Relaxed point defects in Pd5Si (C2/m)

Each is one defect in a periodic cell, named by the atoms that it adds and removes. Nearby atoms may have rearranged, and its site needn't be the most stable one. Unless it was free, the lattice is the bulk crystal's, which may come from another functional.

One interstitial F atom (FPd60Si12), relaxed in PBEsol with the lattice free:
73
Lattice="-4.0972 3.8499 8.2077 -10.9411 0.0278 -0.1196 -1.3323 -7.6452 8.2236" pbc="T T T"
Pd -7.443 0.045 1.042
Pd -2.138 -0.01 1.161
Si -9.924 0.024 1.523
Si -4.468 -0.072 1.812
Pd -8.822 -1.918 2.476
Pd -3.364 -2.035 2.618
Pd -6.102 -1.882 2.609
Pd -0.645 -1.852 2.592
Pd -10.196 -0.004 3.944
Pd -7.472 -3.784 4.014
Pd -7.485 -0.031 3.97
Pd -2.087 -0.048 3.998
Pd -1.992 -3.808 4.114
Pd -4.76 -0.02 4.126
Pd -11.608 -1.773 5.411
Pd -11.72 1.712 5.371
Pd -8.781 1.826 5.386
Pd -3.405 -1.981 5.54
Pd -8.869 -1.949 5.46
Pd -6.145 -1.892 5.528
Pd -6.124 1.871 5.49
Pd -3.449 1.968 5.501
Si -10.473 -3.734 6.323
Si -13.236 0.033 6.339
Si -7.712 -0.021 6.424
Si -5.01 -3.849 6.49
Pd -10.128 0.044 6.924
Pd -7.426 -3.861 6.986
Pd -1.889 -3.787 6.973
Pd -4.685 -0.005 6.96
Pd -12.284 -6.215 8.089
Pd -9.617 -5.163 8.094
Pd -9.547 -2.405 8.128
Pd -12.269 -1.339 8.075
Pd -12.265 1.45 8.061
Pd -3.91 -5.17 8.206
Pd -4.051 -2.409 8.192
Pd -6.808 -1.397 8.17
Pd -6.765 1.385 8.151
Pd -4.111 2.436 8.176
Pd -9.339 2.437 8.27
Pd -6.387 -6.165 8.367
Pd -11.701 -3.768 9.321
Pd -14.389 0.055 9.263
Pd -6.157 -3.729 9.424
Pd -8.907 -0.002 9.358
Si -11.308 0.05 9.786
Si -8.577 -3.776 9.863
Si -5.833 -0.003 9.886
Si -3.129 -3.776 9.968
Pd -12.939 -5.778 10.732
Pd -10.184 -5.674 10.738
Pd -12.931 -1.768 10.734
Pd -4.735 -5.657 10.844
Pd -10.197 -1.918 10.781
Pd -7.461 -1.808 10.847
Pd -7.462 -5.727 10.856
Pd -4.706 -1.927 10.875
Pd -11.603 -3.78 12.082
Pd -14.358 0.129 12.111
Pd -14.283 -3.801 12.229
Pd -8.859 -3.788 12.289
Pd -6.137 -3.779 12.267
Pd -8.883 0.024 12.266
Pd -13.043 -1.725 13.549
Pd -15.727 -1.886 13.612
Pd -10.27 -1.92 13.736
Pd -7.514 -1.803 13.732
F -11.639 -4.32 14.483
Si -6.328 -3.787 14.659
Pd -14.39 -3.788 15.073
Pd -8.69 -3.817 15.117
Si -12.216 -2.938 15.281
